Relaxed structures: Fm-3m Ir2P(100) on C2/c Ba2ZnO3(001)

4 cells of Ir2P(100) on 2 of Ba2ZnO3(001), with [001] along [100]; the film is strained by +4.9% and +2.4% in the plane and −1.0% along its normal. The learned potential PET-MAD placed the film on the substrate, for up to three pairs of terminations. DFT then relaxed up to 6 Å on each side of the interface, with the rest of the substrate held and the rest of the film rigid, and the same atoms of each slab alone.

The interface (24 Ba, 40 Ir, 36 O, 20 P and 12 Zn atoms), relaxed in r2SCAN+rVV10:
132
Lattice="5.8028 0 0 0 11.3282 0 0 0 44.8" pbc="T T F"
O 0.705 4.355 6.656
O 3.606 10.02 6.656
Ba 3.178 4.28 6.971
Ba 0.277 9.944 6.971
O 2.915 1.947 7.82
O 0.014 7.611 7.82
Zn 3.253 0.021 7.989
Ba 0.329 2.322 8.031
Zn 0.351 5.685 7.989
Ba 3.23 7.986 8.031
O 4.865 4.572 9.149
O 2.006 5.615 9.115
O 1.963 10.236 9.149
O 4.907 11.279 9.115
Zn 3.605 5.649 10.233
Zn 0.703 11.313 10.233
Ba 3.586 2.306 10.418
Ba 0.684 7.97 10.418
O 0.956 1.919 10.631
O 3.857 7.583 10.631
Ba 0.692 4.479 11.341
Ba 3.593 10.143 11.341
O 3.439 4.546 11.875
O 0.537 10.21 11.875
O 3.748 1.118 12.737
O 0.846 6.782 12.737
Ba 0.7 1.177 13.25
Ba 3.602 6.841 13.25
O 0.402 3.725 13.972
O 3.303 9.389 13.972
Ba 3.605 3.339 14.22
Ba 0.704 9.003 14.22
Zn 0.693 5.641 14.353
Zn 3.594 11.305 14.353
O 2.332 1.077 15.44
O 2.332 5.631 15.44
O 5.234 6.741 15.44
O 5.234 11.295 15.44
Zn 3.972 5.641 16.526
Zn 1.07 11.305 16.526
Ba 1.06 3.339 16.659
Ba 3.961 9.003 16.659
O 4.263 3.725 16.907
O 1.361 9.389 16.907
Ba 3.964 1.177 17.63
Ba 1.063 6.841 17.63
O 0.917 1.118 18.142
O 3.818 6.782 18.142
O 1.226 4.546 19.004
O 4.127 10.21 19.004
Ba 3.961 4.47 19.533
Ba 1.026 10.15 19.519
O 3.713 1.946 20.206
O 0.885 7.555 20.242
Ba 3.941 7.97 20.392
Ba 1.052 2.338 20.454
Zn 3.913 0.039 20.61
Zn 1.066 5.631 20.677
O 5.56 4.554 21.741
O 2.576 10.298 21.684
O 5.525 0.081 21.75
O 2.63 5.579 21.91
Zn 1.405 0.149 22.815
Zn 4.376 5.741 22.815
O 4.724 7.622 22.815
O 1.805 2.013 22.905
Ba 4.318 2.321 22.925
Ba 1.444 7.874 22.927
Ba 4.312 9.974 23.62
Ba 1.437 4.302 24.075
O 0.991 10.221 24.386
O 4.51 4.576 24.519
Ir 0.806 0.231 26.014
Ir 0.786 8.876 26.087
Ir 3.646 0.312 26.15
Ir 4.459 3.236 26.243
Ir 4.462 5.866 26.208
Ir 3.609 8.688 26.191
Ir 1.981 6.577 26.488
Ir 2.051 2.399 26.604
P 5.269 1.487 27.375
P 5.28 7.567 27.41
P 2.314 10.193 27.442
P 2.035 4.524 27.5
Ir 0.931 0.305 28.795
Ir 3.821 0.283 28.822
Ir 0.572 3.112 28.763
Ir 3.518 3.101 28.79
Ir 0.606 5.974 28.778
Ir 3.504 5.971 28.757
Ir 0.905 8.79 28.825
Ir 3.799 8.789 28.835
P 5.019 4.562 30.147
P 2.228 1.705 30.218
P 2.231 7.384 30.206
P 5.17 10.208 30.18
Ir 0.756 0.302 31.519
Ir 3.658 0.303 31.517
Ir 0.757 3.135 31.517
Ir 3.658 3.134 31.519
Ir 0.756 5.966 31.519
Ir 3.658 5.967 31.517
Ir 0.757 8.799 31.517
Ir 3.658 8.798 31.519
P 5.109 1.719 32.888
P 2.208 4.551 32.888
P 5.109 7.383 32.888
P 2.208 10.216 32.888
Ir 0.757 0.302 34.248
Ir 3.658 0.301 34.249
Ir 0.757 3.133 34.249
Ir 3.658 3.134 34.248
Ir 0.757 5.966 34.248
Ir 3.658 5.965 34.249
Ir 0.757 8.797 34.249
Ir 3.658 8.798 34.248
P 2.209 1.72 35.585
P 5.11 4.552 35.585
P 2.209 7.384 35.585
P 5.11 10.216 35.585
Ir 0.76 0.303 36.986
Ir 3.663 0.303 36.986
Ir 0.761 3.135 36.986
Ir 3.662 3.135 36.986
Ir 0.76 5.967 36.986
Ir 3.663 5.968 36.986
Ir 0.761 8.8 36.986
Ir 3.662 8.799 36.986
P 5.112 1.719 38.147
P 2.211 4.551 38.147
P 5.112 7.383 38.147
P 2.211 10.215 38.147

The strained slab of Fm-3m Ir2P(100) alone (40 Ir and 20 P atoms), relaxed in r2SCAN+rVV10:
60
Lattice="5.8028 0 0 0 11.3282 0 0 0 25.6" pbc="T T F"
Ir 0.703 1.059 6.749
Ir 3.788 1.19 6.782
Ir 3.727 9.64 6.842
Ir 0.784 9.642 6.86
Ir 5.386 3.533 7.042
Ir 2.199 3.238 7.12
Ir 4.635 5.942 7.21
Ir 2.276 7.546 7.549
P 2.403 5.336 7.695
P 5.181 8.078 7.717
P 2.285 11.087 7.737
P 5.13 1.803 8.485
Ir 0.705 6.005 9.357
Ir 0.81 8.821 9.448
Ir 3.699 8.849 9.437
Ir 0.786 0.338 9.49
Ir 3.663 0.361 9.505
Ir 3.62 3.247 9.499
Ir 0.805 3.26 9.487
Ir 3.591 6.035 9.565
P 5.11 10.18 10.841
P 2.197 1.761 10.88
P 5.103 4.589 10.858
P 2.163 7.424 10.854
Ir 0.741 0.298 12.198
Ir 3.643 0.299 12.196
Ir 0.741 3.131 12.196
Ir 3.642 3.13 12.198
Ir 0.741 5.962 12.198
Ir 3.643 5.963 12.196
Ir 0.741 8.795 12.196
Ir 3.642 8.794 12.198
P 5.094 1.715 13.566
P 2.192 4.547 13.566
P 5.094 7.38 13.566
P 2.192 10.211 13.566
Ir 0.741 0.298 14.927
Ir 3.643 0.297 14.927
Ir 0.741 3.129 14.927
Ir 3.643 3.13 14.927
Ir 0.741 5.962 14.927
Ir 3.643 5.961 14.927
Ir 0.741 8.793 14.927
Ir 3.643 8.794 14.927
P 2.193 1.716 16.264
P 5.095 4.548 16.264
P 2.193 7.38 16.264
P 5.095 10.212 16.264
Ir 0.745 0.299 17.665
Ir 3.647 0.299 17.664
Ir 0.746 3.132 17.664
Ir 3.646 3.131 17.665
Ir 0.745 5.963 17.665
Ir 3.647 5.964 17.664
Ir 0.746 8.796 17.664
Ir 3.646 8.795 17.665
P 5.097 1.715 18.825
P 2.195 4.547 18.825
P 5.097 7.379 18.825
P 2.195 10.211 18.825

The interface (24 Ba, 40 Ir, 36 O, 20 P and 12 Zn atoms), relaxed in r2SCAN+rVV10:
132
Lattice="5.8028 0 0 0 11.3282 0 0 0 44.8" pbc="T T F"
O 0.705 4.355 6.52
O 3.606 10.02 6.52
Ba 3.178 4.28 6.835
Ba 0.277 9.944 6.835
O 2.915 1.947 7.684
O 0.014 7.611 7.684
Zn 3.253 0.021 7.853
Ba 0.329 2.322 7.895
Zn 0.351 5.685 7.853
Ba 3.23 7.986 7.895
O 4.865 4.572 9.013
O 2.006 5.615 8.979
O 1.963 10.236 9.013
O 4.907 11.279 8.979
Zn 3.605 5.649 10.098
Zn 0.703 11.313 10.098
Ba 3.586 2.306 10.283
Ba 0.684 7.97 10.283
O 0.956 1.919 10.495
O 3.857 7.583 10.495
Ba 0.692 4.479 11.204
Ba 3.593 10.143 11.204
O 3.439 4.546 11.739
O 0.537 10.21 11.739
O 3.748 1.118 12.601
O 0.846 6.782 12.601
Ba 0.7 1.177 13.114
Ba 3.602 6.841 13.114
O 0.402 3.725 13.836
O 3.303 9.389 13.836
Ba 3.605 3.339 14.084
Ba 0.704 9.003 14.084
Zn 0.693 5.641 14.217
Zn 3.594 11.305 14.217
O 2.332 1.077 15.304
O 2.332 5.631 15.304
O 5.234 6.741 15.304
O 5.234 11.295 15.304
Zn 3.972 5.641 16.391
Zn 1.07 11.305 16.391
Ba 1.06 3.339 16.523
Ba 3.961 9.003 16.523
O 4.263 3.725 16.771
O 1.361 9.389 16.771
Ba 3.964 1.177 17.494
Ba 1.063 6.841 17.494
O 0.917 1.118 18.006
O 3.818 6.782 18.006
O 1.226 4.546 18.868
O 4.127 10.21 18.868
Ba 3.932 4.484 19.422
Ba 1.086 10.159 19.376
O 0.794 7.662 20.03
O 3.812 1.828 20.218
Ba 0.991 2.379 20.286
Ba 3.997 7.997 20.346
Zn 1.042 5.739 20.417
Zn 3.995 11.239 20.61
O 5.591 4.676 21.454
O 2.65 5.859 21.504
O 2.641 10.219 21.754
O 5.499 10.766 21.82
Zn 1.34 0.059 22.598
Ba 1.327 7.972 22.619
Zn 4.288 5.7 22.681
O 1.511 1.916 22.82
O 4.677 7.587 22.873
Ba 4.267 2.083 22.994
Ba 1.426 4.364 23.515
O 3.902 4.245 23.797
Ba 4.174 9.719 24.09
O 1.171 9.848 24.576
P 3.981 1.187 26.209
P 3.973 6.909 26.239
P 1.124 9.782 26.161
P 1.046 4.033 26.478
Ir 2.523 8.333 27.344
Ir 5.471 8.33 27.33
Ir 2.543 2.617 27.443
Ir 5.388 2.609 27.45
Ir 2.522 5.505 27.44
Ir 5.391 5.501 27.445
Ir 2.54 11.129 27.384
Ir 5.467 11.124 27.366
P 1.077 1.208 28.837
P 1.072 6.917 28.818
P 3.99 9.718 28.787
P 3.967 4.059 28.853
Ir 2.523 2.639 30.189
Ir 5.423 2.641 30.19
Ir 2.531 5.477 30.185
Ir 5.429 5.482 30.185
Ir 2.525 8.308 30.154
Ir 5.426 8.313 30.155
Ir 2.524 11.133 30.177
Ir 5.425 11.135 30.169
P 3.975 1.227 31.549
P 1.073 4.059 31.549
P 3.975 6.891 31.549
P 1.073 9.723 31.549
Ir 2.524 2.642 32.916
Ir 5.425 2.641 32.918
Ir 2.524 5.473 32.918
Ir 5.425 5.474 32.916
Ir 2.524 8.306 32.916
Ir 5.425 8.306 32.918
Ir 2.524 11.138 32.918
Ir 5.425 11.139 32.916
P 1.072 1.228 34.279
P 3.973 4.06 34.279
P 1.072 6.892 34.279
P 3.973 9.724 34.279
Ir 2.522 2.641 35.63
Ir 5.425 2.644 35.629
Ir 2.523 5.476 35.629
Ir 5.424 5.473 35.63
Ir 2.522 8.305 35.63
Ir 5.425 8.308 35.629
Ir 2.523 11.14 35.629
Ir 5.424 11.137 35.63
P 3.986 1.229 37.071
P 1.085 4.061 37.071
P 3.986 6.893 37.071
P 1.085 9.725 37.071
Ir 2.546 2.645 38.263
Ir 5.444 2.638 38.263
Ir 2.543 5.47 38.263
Ir 5.448 5.477 38.263
Ir 2.546 8.309 38.263
Ir 5.444 8.302 38.263
Ir 2.543 11.134 38.263
Ir 5.448 11.141 38.263

The strained slab of Fm-3m Ir2P(100) alone (40 Ir and 20 P atoms), relaxed in r2SCAN+rVV10:
60
Lattice="5.8028 0 0 0 11.3282 0 0 0 25.6" pbc="T T F"
P 3.968 1.228 6.815
P 1.066 4.06 6.815
P 3.968 6.892 6.815
P 1.066 9.724 6.815
Ir 2.517 2.644 7.939
Ir 5.418 2.644 7.939
Ir 2.517 5.476 7.939
Ir 5.418 5.476 7.939
Ir 2.517 8.308 7.939
Ir 5.418 8.308 7.939
Ir 2.517 11.14 7.939
Ir 5.419 11.14 7.939
P 1.066 1.23 9.353
P 3.967 4.062 9.353
P 1.066 6.894 9.353
P 3.967 9.726 9.353
Ir 2.517 2.648 10.7
Ir 5.418 2.647 10.701
Ir 2.516 5.48 10.701
Ir 5.418 5.479 10.7
Ir 2.517 8.312 10.7
Ir 5.418 8.312 10.701
Ir 2.516 11.144 10.701
Ir 5.418 11.144 10.7
P 3.966 1.232 12.076
P 1.065 4.064 12.076
P 3.966 6.896 12.076
P 1.065 9.728 12.076
Ir 2.515 2.647 13.444
Ir 5.416 2.647 13.445
Ir 2.515 5.479 13.445
Ir 5.417 5.479 13.444
Ir 2.515 8.312 13.444
Ir 5.416 8.311 13.445
Ir 2.515 11.143 13.445
Ir 5.417 11.144 13.444
P 1.063 1.233 14.806
P 3.965 4.065 14.806
P 1.063 6.897 14.806
P 3.965 9.729 14.806
Ir 2.514 2.646 16.158
Ir 5.416 2.649 16.157
Ir 2.514 5.481 16.157
Ir 5.415 5.478 16.158
Ir 2.514 8.31 16.158
Ir 5.416 8.313 16.157
Ir 2.514 11.145 16.157
Ir 5.415 11.142 16.158
P 3.977 1.234 17.599
P 1.076 4.066 17.599
P 3.977 6.898 17.599
P 1.076 9.73 17.599
Ir 2.538 2.65 18.791
Ir 5.435 2.643 18.791
Ir 2.534 5.475 18.791
Ir 5.439 5.482 18.791
Ir 2.538 8.314 18.791
Ir 5.435 8.307 18.791
Ir 2.534 11.139 18.791
Ir 5.439 11.146 18.791
